Relaxed crystal structures

Mn2MoO6 (C2/m), relaxed in r2SCAN+U:
{"group": "C2/m", "cell": {"a": 5.2, "b": 8.834, "c": 4.684, "beta": 90.4}, "sites": [["Mn", "4g", 0, 0.3342, 0], ["Mo", "2a", 0, 0, 0], ["O", "4i", 0.3536, 0, 0.2038], ["O", "8j", 0.1764, 0.1699, 0.7994]]}

Mn2MoO6 (Pbcn), relaxed in r2SCAN+U:
{"group": "Pbcn", "cell": {"a": 4.596, "b": 16.908, "c": 4.903}, "sites": [["Mn", "4c", 0, 0.0614, 0.25], ["Mo", "4c", 0, 0.3879, 0.25], ["Mn", "4c", 0, 0.7226, 0.25], ["O", "8d", 0.2912, 0.1379, 0.4304], ["O", "8d", 0.2561, 0.4564, 0.3937], ["O", "8d", 0.2609, 0.7934, 0.428]]}

Mn2MoO6 (P-1), relaxed in r2SCAN+U:
{"group": "P-1", "cell": {"a": 5.17, "b": 6.64, "c": 7.675, "alpha": 82.66, "beta": 70.39, "gamma": 86.47}, "sites": [["Mo", "2i", 0.1524, 0.2305, 0.0971], ["Mn", "2i", 0.4664, 0.906, 0.3543], ["Mn", "2i", 0.4956, 0.4089, 0.3482], ["O", "2i", 0.7873, 0.2451, 0.1691], ["O", "2i", 0.7187, 0.7405, 0.1505], ["O", "2i", 0.2574, 0.9926, 0.1847], ["O", "2i", 0.2771, 0.425, 0.1808], ["O", "2i", 0.3265, 0.1298, 0.4877], ["O", "2i", 0.3125, 0.6209, 0.4849]]}

Mn2MoO6 (P2/c), relaxed in r2SCAN+U:
{"group": "P2/c", "cell": {"a": 4.868, "b": 8.495, "c": 4.985, "beta": 88.59}, "sites": [["Mn", "2e", 0, 0.1222, 0.25], ["Mn", "2f", 0.5, 0.4204, 0.25], ["Mo", "2f", 0.5, 0.786, 0.25], ["O", "4g", 0.2946, 0.2585, 0.4341], ["O", "4g", 0.2416, 0.0881, 0.8943], ["O", "4g", 0.3064, 0.5856, 0.4254]]}

Mn2MoO6 (P-1), relaxed in r2SCAN+U:
{"group": "P-1", "cell": {"a": 4.706, "b": 5.746, "c": 29.199, "alpha": 91.25, "beta": 89.33, "gamma": 88.85}, "sites": [["Mn", "2i", -0.0031, 0.1836, 0.0439], ["Mo", "2i", 0.513, 0.6858, 0.0426], ["Mn", "2i", 0.0044, 0.8213, 0.1277], ["Mo", "2i", 0.4862, 0.3214, 0.1292], ["Mn", "2i", -0.0108, 0.1786, 0.215], ["Mo", "2i", 0.5184, 0.6918, 0.2148], ["Mn", "2i", 0.0106, 0.8336, 0.3057], ["Mo", "2i", 0.4773, 0.3239, 0.298], ["Mn", "2i", 0.5412, 0.1082, 0.3877], ["Mn", "2i", 0.5341, 0.6144, 0.3855], ["Mn", "2i", 0.0309, 0.3719, 0.4572], ["Mn", "2i", 0.0277, 0.869, 0.4574], ["O", "2i", 0.7547, 0.8785, 0.0171], ["O", "2i", 0.713, 0.3956, 0.0099], ["O", "2i", 0.2476, 0.8774, 0.0678], ["O", "2i", 0.2812, 0.3996, 0.0773], ["O", "2i", 0.7522, 0.1302, 0.104], ["O", "2i", 0.7187, 0.6074, 0.0943], ["O", "2i", 0.246, 0.1273, 0.1549], ["O", "2i", 0.2909, 0.6125, 0.1619], ["O", "2i", 0.7549, 0.8878, 0.1889], ["O", "2i", 0.7157, 0.4023, 0.1813], ["O", "2i", 0.2489, 0.8731, 0.2418], ["O", "2i", 0.2818, 0.3881, 0.2465], ["O", "2i", 0.7705, 0.1405, 0.2763], ["O", "2i", 0.7247, 0.6088, 0.2656], ["O", "2i", 0.2918, 0.1114, 0.3309], ["O", "2i", 0.3098, 0.593, 0.3312], ["O", "2i", 0.7203, 0.3582, 0.3556], ["O", "2i", 0.7337, 0.8569, 0.3588], ["O", "2i", 0.3265, 0.3658, 0.4129], ["O", "2i", 0.324, 0.8678, 0.412], ["O", "2i", 0.8227, 0.1202, 0.4317], ["O", "2i", 0.8247, 0.6182, 0.4316], ["O", "2i", 0.2059, 0.1201, 0.4888], ["O", "2i", 0.2062, 0.6211, 0.4888]]}

Mn2MoO6 (P-31m), relaxed in r2SCAN+U:
{"group": "P-31m", "cell": {"a": 4.933, "c": 8.83}, "sites": [["Mn", "2c", "1/3", "2/3", 0], ["Mn", "2d", "1/3", "2/3", 0.5], ["Mo", "2e", 0, 0, 0.2439], ["O", "6k", 0.3133, 0, 0.1374], ["O", "6k", 0.3419, 0, 0.6135]]}

Mn2MoO6 (P2/c), relaxed in r2SCAN+U:
{"group": "P2/c", "cell": {"a": 4.813, "b": 34.385, "c": 4.97, "beta": 89.16}, "sites": [["Mn", "2f", 0.5, 0.021, 0.25], ["Mn", "2f", 0.5, 0.9377, 0.25], ["Mn", "2f", 0.5, 0.1047, 0.25], ["Mn", "2f", 0.5, 0.855, 0.25], ["Mo", "2f", 0.5, 0.1957, 0.25], ["Mn", "2e", 0, 0.7809, 0.25], ["Mn", "2e", 0, 0.28, 0.25], ["Mo", "2f", 0.5, 0.6982, 0.25], ["Mo", "2f", 0.5, 0.3639, 0.25], ["Mn", "2e", 0, 0.6149, 0.25], ["Mn", "2e", 0, 0.4477, 0.25], ["Mo", "2f", 0.5, 0.5311, 0.25], ["O", "4g", 0.3032, 0.0208, 0.9195], ["O", "4g", 0.3037, 0.0626, 0.4193], ["O", "4g", 0.3027, 0.104, 0.9196], ["O", "4g", 0.3045, 0.146, 0.4233], ["O", "4g", 0.2917, 0.1846, 0.9328], ["O", "4g", 0.2421, 0.2271, 0.3945], ["O", "4g", 0.2477, 0.2701, 0.8982], ["O", "4g", 0.2878, 0.3153, 0.4458], ["O", "4g", 0.2883, 0.3502, 0.9459], ["O", "4g", 0.2478, 0.3956, 0.3983], ["O", "4g", 0.2479, 0.4371, 0.8984], ["O", "4g", 0.2879, 0.4827, 0.4464]]}

Mn2MoO6 (P-1), relaxed in r2SCAN+U:
{"group": "P-1", "cell": {"a": 5.369, "b": 8.948, "c": 5.024, "alpha": 87.39, "beta": 88.64, "gamma": 61.72}, "sites": [["Mn", "2i", 0.0439, 0.0624, 0.7418], ["Mn", "2i", -0.0172, 0.2786, 0.2173], ["Mo", "2i", 0.4446, 0.274, 0.7122], ["O", "2i", 0.2169, 0.0013, 0.4025], ["O", "2i", 0.2115, 0.8556, 0.9594], ["O", "2i", 0.2654, 0.1587, 0.8797], ["O", "2i", 0.2107, 0.7238, 0.4084], ["O", "2i", 0.2814, 0.3189, 0.4048], ["O", "2i", 0.2818, 0.4665, 0.8697]]}

Ga2MoO6 (P-1), relaxed in r2SCAN+U:
{"group": "P-1", "cell": {"a": 5.267, "b": 8.719, "c": 5.003, "alpha": 88.45, "beta": 89.05, "gamma": 59.06}, "sites": [["Ga", "2i", 0.0985, 0.0501, 0.7472], ["Ga", "2i", 0.0076, 0.2504, 0.2365], ["Mo", "2i", 0.4491, 0.2884, 0.7246], ["O", "2i", 0.2292, 0.0043, 0.3902], ["O", "2i", 0.2239, 0.8348, 0.9541], ["O", "2i", 0.2591, 0.1771, 0.9154], ["O", "2i", 0.2288, 0.7073, 0.425], ["O", "2i", 0.2587, 0.3155, 0.4278], ["O", "2i", 0.2505, 0.4998, 0.8676]]}

Mn2MoO6 (C2/c), relaxed in r2SCAN+U:
{"group": "C2/c", "cell": {"a": 10.568, "b": 8.842, "c": 4.872, "beta": 75.67}, "sites": [["Mn", "4d", 0.25, 0.25, 0.5], ["Mn", "4e", 0, 0.9233, 0.25], ["Mo", "4e", 0, 0.2845, 0.25], ["O", "8f", 0.0986, 0.0839, 0.3738], ["O", "8f", 0.1001, 0.2263, 0.874], ["O", "8f", 0.1214, 0.3929, 0.3383]]}

Mn2MoO6 (P-1), relaxed in r2SCAN+U:
{"group": "P-1", "cell": {"a": 4.637, "b": 5.74, "c": 7.694, "alpha": 80.14, "beta": 92.72, "gamma": 84.95}, "sites": [["Mn", "1a", 0, 0, 0], ["Mn", "1c", 0, 0.5, 0], ["Mn", "2i", 0.9837, 0.1825, 0.35], ["Mo", "2i", 0.516, 0.6952, 0.3203], ["O", "2i", 0.2068, 0.8814, 0.4363], ["O", "2i", 0.2948, 0.384, 0.4603], ["O", "2i", 0.6894, 0.9374, 0.2239], ["O", "2i", 0.7298, 0.4579, 0.2342], ["O", "2i", 0.2135, 0.7094, 0.1257], ["O", "2i", 0.1642, 0.2081, 0.1328]]}

Mn2MoO6 (P-1), relaxed in r2SCAN+U:
{"group": "P-1", "cell": {"a": 4.636, "b": 5.73, "c": 7.788, "alpha": 101.91, "beta": 94.99, "gamma": 84.85}, "sites": [["Mn", "2i", 0.0008, 0.2531, 0.0036], ["Mn", "2i", 0.9798, 0.1046, 0.349], ["Mo", "2i", 0.5158, 0.6069, 0.322], ["O", "2i", 0.2058, 0.848, 0.4367], ["O", "2i", 0.293, 0.3634, 0.4609], ["O", "2i", 0.6862, 0.8011, 0.2263], ["O", "2i", 0.7243, 0.3233, 0.2343], ["O", "2i", 0.2081, 0.5239, 0.1256], ["O", "2i", 0.1639, 0.0237, 0.1357]]}

Mn2MoO6 (P-1), relaxed in HSE06:
{"group": "P-1", "cell": {"a": 4.682, "b": 5.719, "c": 7.713, "alpha": 80.18, "beta": 93.33, "gamma": 84.22}, "sites": [["Mn", "1a", 0, 0, 0], ["Mn", "1c", 0, 0.5, 0], ["Mn", "2i", 0.9812, 0.1812, 0.3517], ["Mo", "2i", 0.514, 0.6941, 0.3206], ["O", "2i", 0.1991, 0.8795, 0.4358], ["O", "2i", 0.3011, 0.3795, 0.4624], ["O", "2i", 0.6756, 0.9339, 0.2242], ["O", "2i", 0.7245, 0.4574, 0.2371], ["O", "2i", 0.2056, 0.7075, 0.1281], ["O", "2i", 0.1519, 0.2064, 0.1354]]}

Mn2MoO6 (P-1), relaxed in HSE06:
{"group": "P-1", "cell": {"a": 5.458, "b": 7.433, "c": 6.968, "alpha": 90.23, "beta": 69.54, "gamma": 71.1}, "sites": [["Mo", "2i", 0.0624, 0.2331, 0.1516], ["Mn", "2i", 0.3735, 0.9089, 0.3989], ["Mn", "2i", 0.3746, 0.4017, 0.409], ["O", "2i", 0.7429, 0.3133, 0.1265], ["O", "2i", 0.683, 0.8339, 0.0922], ["O", "2i", 0.0878, 0.0257, 0.2866], ["O", "2i", 0.1052, 0.4247, 0.2817], ["O", "2i", 0.3843, 0.1536, 0.4592], ["O", "2i", 0.3767, 0.6535, 0.4455]]}

Mn2MoO6 (Pnma), relaxed in r2SCAN+U:
{"group": "Pnma", "cell": {"a": 9.909, "b": 8.519, "c": 4.755}, "sites": [["Mn", "8d", 0.1304, 0.0725, 0.0225], ["Mo", "4c", 0.3969, 0.25, 0.0214], ["O", "4c", 0.0374, 0.25, 0.6976], ["O", "4c", 0.1993, 0.25, 0.2073], ["O", "8d", 0.0476, 0.5936, 0.8061], ["O", "8d", 0.1971, 0.5846, 0.3385]]}

Ga2MoO6 (P-1), relaxed in r2SCAN+U:
{"group": "P-1", "cell": {"a": 4.618, "b": 5.796, "c": 7.447, "alpha": 79.73, "beta": 88.79, "gamma": 84.92}, "sites": [["Ga", "1a", 0, 0, 0], ["Ga", "1c", 0, 0.5, 0], ["Ga", "2i", 1.0375, 0.2099, 0.361], ["Mo", "2i", 0.5071, 0.7009, 0.3097], ["O", "2i", 0.2164, 0.8818, 0.4407], ["O", "2i", 0.2982, 0.3918, 0.4541], ["O", "2i", 0.7081, 0.9342, 0.2157], ["O", "2i", 0.7591, 0.466, 0.2303], ["O", "2i", 0.2419, 0.7073, 0.1234], ["O", "2i", 0.1713, 0.2084, 0.1199]]}
